Relaxed structures: Pna21 ZnGeN2(010) on P63mc AlN(11-20)

1 cell of ZnGeN2(010) on 1 of AlN(11-20), with [001] along [0001]; the film is strained by −1.2% and −4.1% in the plane and +2.0% along its normal. The learned potential PET-MAD placed the film on the substrate, for up to three pairs of terminations. DFT then relaxed up to 6 Å on each side of the interface, with the rest of the substrate held and the rest of the film rigid, and the same atoms of each slab alone.

The interface (24 Al, 12 Ge, 48 N and 12 Zn atoms), relaxed in r2SCAN+rVV10:
96
Lattice="4.9718 0 0 0 5.3721 0 0 0 50.4" pbc="T T F"
N 3.107 0.896 6.814
N 0.623 4.478 6.815
Al 4.869 0.734 6.985
Al 2.385 4.64 6.982
N 0.591 1.79 8.335
Al 2.488 1.804 8.297
Al 0.001 3.568 8.296
N 3.077 3.582 8.333
N 3.063 0.905 9.89
Al 4.963 0.891 9.909
N 0.577 4.468 9.89
Al 2.478 4.482 9.908
N 0.582 1.79 11.442
Al 2.478 1.794 11.444
N 3.068 3.582 11.442
Al 4.963 3.579 11.444
N 3.066 0.895 12.991
Al 4.963 0.895 12.991
N 0.58 4.477 12.991
Al 2.478 4.477 12.991
N 0.58 1.791 14.542
Al 2.478 1.791 14.542
N 3.066 3.581 14.542
Al 4.963 3.581 14.542
N 3.066 0.895 16.093
Al 4.963 0.895 16.093
N 0.58 4.477 16.093
Al 2.478 4.477 16.093
N 0.58 1.791 17.643
Al 2.478 1.791 17.643
N 3.066 3.581 17.643
Al 4.963 3.581 17.643
N 3.065 0.896 19.199
Al 4.963 0.895 19.196
N 0.579 4.478 19.192
Al 2.476 4.477 19.189
N 3.064 3.58 20.729
Al 4.958 3.582 20.74
N 0.58 1.79 20.759
Al 2.48 1.792 20.752
N 3.065 0.886 22.314
Al 4.957 0.88 22.293
N 0.581 4.475 22.285
Al 2.473 4.467 22.289
Al 2.488 1.816 23.843
N 3.082 3.543 23.764
Al 4.931 3.605 23.838
N 0.585 1.79 23.877
Ge 4.967 0.891 25.428
Zn 2.469 4.434 25.431
N 0.474 4.523 25.357
N 3.104 1.036 25.469
N 0.62 1.697 26.954
Ge 2.45 1.763 27.06
Zn 4.959 3.611 27.05
N 2.968 3.522 27.178
N 2.971 0.833 28.57
Zn 4.963 0.913 28.698
Ge 2.451 4.438 28.691
N 0.624 4.377 28.802
N 3.11 3.687 30.233
Zn 2.476 1.773 30.309
Ge 4.94 3.617 30.335
N 0.484 1.849 30.429
N 0.483 4.534 31.855
Ge 4.942 0.932 31.955
Zn 2.473 4.46 31.976
N 3.111 0.997 32.059
N 0.625 1.684 33.5
Ge 2.456 1.748 33.604
Zn 4.959 3.592 33.586
N 2.97 3.519 33.705
N 2.97 0.834 35.131
Zn 4.959 0.907 35.25
Ge 2.457 4.435 35.231
N 0.626 4.37 35.333
N 3.11 3.683 36.777
Zn 2.474 1.774 36.859
Ge 4.942 3.619 36.878
N 0.484 1.849 36.979
N 0.483 4.534 38.405
Ge 4.942 0.932 38.505
Zn 2.473 4.46 38.525
N 3.111 0.997 38.609
N 0.617 1.676 40.057
Ge 2.449 1.749 40.144
Zn 4.955 3.589 40.097
N 2.964 3.522 40.249
N 2.962 0.835 41.676
Ge 2.469 4.442 41.789
Zn 4.946 0.883 41.85
N 0.634 4.383 41.884
Ge 4.849 3.338 43.163
Zn 2.337 1.852 43.3
N 3.113 3.668 43.319
N 0.466 1.753 43.622

The strained slab of Pna21 ZnGeN2(010) alone (12 Ge, 24 N and 12 Zn atoms), relaxed in r2SCAN+rVV10:
48
Lattice="4.9718 0 0 0 5.3721 0 0 0 32" pbc="T T F"
N 0.456 4.43 6.795
N 3.108 0.979 7.101
Zn 2.335 4.533 7.109
Ge 4.848 0.656 7.235
N 0.628 1.695 8.538
Ge 2.463 1.758 8.625
Zn 4.949 3.573 8.563
N 2.967 3.522 8.742
N 2.961 0.841 10.172
Zn 4.953 0.907 10.309
Ge 2.447 4.441 10.27
N 0.615 4.365 10.359
N 3.106 3.688 11.812
Zn 2.472 1.776 11.896
Ge 4.937 3.621 11.908
N 0.48 1.852 12.011
N 0.479 4.537 13.437
Ge 4.939 0.935 13.536
N 3.107 1 13.64
Zn 2.47 4.463 13.557
N 0.621 1.687 15.081
Ge 2.453 1.751 15.185
Zn 4.955 3.595 15.167
N 2.967 3.522 15.287
N 2.967 0.837 16.712
Zn 4.955 0.91 16.831
Ge 2.454 4.438 16.812
N 0.622 4.373 16.915
Zn 2.47 1.777 18.441
N 3.107 3.686 18.358
Ge 4.938 3.622 18.459
N 0.48 1.852 18.56
N 0.479 4.537 19.986
Ge 4.939 0.935 20.086
Zn 2.47 4.463 20.107
N 3.107 1 20.19
N 0.614 1.679 21.639
Ge 2.446 1.752 21.725
Zn 4.951 3.592 21.679
N 2.961 3.525 21.83
N 2.959 0.838 23.257
Zn 4.943 0.886 23.432
Ge 2.465 4.445 23.37
N 0.631 4.386 23.465
Ge 4.846 3.341 24.745
Zn 2.334 1.855 24.882
N 3.11 3.671 24.9
N 0.463 1.756 25.203

The interface (24 Al, 12 Ge, 48 N and 12 Zn atoms), relaxed in r2SCAN+rVV10:
96
Lattice="4.9718 0 0 0 5.3721 0 0 0 50.4" pbc="T T F"
N 3.107 0.896 6.821
N 0.623 4.478 6.822
Al 4.869 0.734 6.992
Al 2.385 4.64 6.989
N 0.591 1.79 8.342
Al 2.488 1.804 8.305
Al 0.001 3.568 8.303
N 3.077 3.582 8.34
N 3.063 0.905 9.897
Al 4.963 0.891 9.916
N 0.577 4.468 9.897
Al 2.478 4.482 9.915
N 0.582 1.79 11.45
N 3.068 3.582 11.449
Al 2.478 1.794 11.452
Al 4.963 3.579 11.451
N 3.066 0.895 12.998
Al 4.963 0.895 12.998
N 0.58 4.477 12.998
Al 2.478 4.477 12.998
N 0.58 1.791 14.549
Al 2.478 1.791 14.549
N 3.066 3.581 14.549
Al 4.963 3.581 14.549
N 3.066 0.895 16.1
Al 4.963 0.895 16.1
N 0.58 4.477 16.1
Al 2.478 4.477 16.1
N 0.58 1.791 17.651
Al 2.478 1.791 17.651
N 3.066 3.581 17.651
Al 4.963 3.581 17.651
N 3.065 0.896 19.207
Al 4.963 0.896 19.198
N 0.58 4.478 19.199
Al 2.477 4.478 19.203
N 0.579 1.795 20.737
Al 2.472 1.794 20.757
N 3.065 3.586 20.767
Al 4.966 3.584 20.751
N 3.069 0.906 22.323
Al 4.966 0.91 22.3
N 0.578 4.494 22.292
Al 2.465 4.498 22.298
N 0.598 1.845 23.77
Al 0.008 3.583 23.846
Al 2.442 1.795 23.855
N 3.075 3.605 23.887
Zn 4.97 0.922 25.43
N 0.606 4.404 25.378
Ge 2.414 4.45 25.439
N 2.948 0.886 25.47
N 2.978 3.548 26.953
Ge 2.453 1.783 27.055
Zn 4.97 3.622 27.081
N 0.629 1.706 27.183
N 3.118 1.012 28.581
Ge 4.949 0.941 28.71
Zn 2.473 4.473 28.686
N 0.485 4.547 28.82
N 0.482 1.857 30.237
Zn 2.475 1.781 30.34
Ge 4.941 3.625 30.332
N 3.11 3.696 30.43
N 0.624 4.383 31.871
Zn 4.958 0.919 31.957
Ge 2.455 4.447 31.975
N 2.969 0.845 32.076
N 2.969 3.532 33.502
Ge 2.456 1.762 33.602
Zn 4.958 3.606 33.62
N 0.625 1.697 33.704
N 3.109 1.01 35.148
Ge 4.941 0.946 35.249
Zn 2.473 4.473 35.23
N 0.483 4.547 35.35
N 0.482 1.861 36.776
Zn 2.472 1.787 36.896
Ge 4.941 3.631 36.875
N 3.11 3.696 36.98
N 0.624 4.383 38.421
Zn 4.958 0.919 38.507
Ge 2.455 4.447 38.525
N 2.969 0.845 38.626
Ge 2.45 1.764 40.139
N 2.959 3.539 40.061
Zn 4.951 3.588 40.132
N 0.618 1.681 40.252
N 3.101 1.014 41.692
Ge 4.93 0.928 41.805
Zn 2.47 4.493 41.842
N 0.498 4.542 41.902
Ge 4.732 3.481 43.19
N 0.469 1.83 43.332
Zn 2.368 2.001 43.281
N 3.071 3.764 43.617

The strained slab of Pna21 ZnGeN2(010) alone (12 Ge, 24 N and 12 Zn atoms), relaxed in r2SCAN+rVV10:
48
Lattice="4.9718 0 0 0 5.3721 0 0 0 32" pbc="T T F"
N 0.571 4.316 6.814
Zn 4.857 0.72 7.125
N 2.951 0.871 7.098
Ge 2.245 4.587 7.217
N 2.976 3.533 8.53
Ge 2.441 1.773 8.617
Zn 4.951 3.579 8.573
N 0.613 1.688 8.742
N 3.099 1.021 10.177
Ge 4.93 0.933 10.287
Zn 2.464 4.485 10.285
N 0.471 4.531 10.365
N 0.477 1.853 11.808
Zn 2.467 1.78 11.922
Ge 4.938 3.622 11.896
N 3.106 3.691 12.003
N 0.62 4.378 13.444
Zn 4.953 0.915 13.53
Ge 2.451 4.443 13.548
N 2.965 0.841 13.649
N 2.965 3.528 15.075
Ge 2.452 1.757 15.175
Zn 4.954 3.601 15.193
N 0.621 1.692 15.277
N 3.105 1.005 16.721
Ge 4.937 0.941 16.822
Zn 2.469 4.468 16.803
N 0.479 4.543 16.923
N 0.478 1.856 18.349
Ge 4.937 3.626 18.448
Zn 2.468 1.782 18.469
N 3.106 3.691 18.552
N 0.62 4.378 19.994
Zn 4.953 0.915 20.079
Ge 2.451 4.443 20.098
N 2.965 0.841 20.199
N 2.955 3.535 21.634
Ge 2.446 1.76 21.712
Zn 4.946 3.583 21.705
N 0.614 1.677 21.825
N 3.097 1.01 23.265
Ge 4.926 0.923 23.378
Zn 2.466 4.488 23.415
N 0.494 4.537 23.475
Ge 4.728 3.476 24.763
N 0.464 1.826 24.904
Zn 2.364 1.997 24.854
N 3.067 3.759 25.19
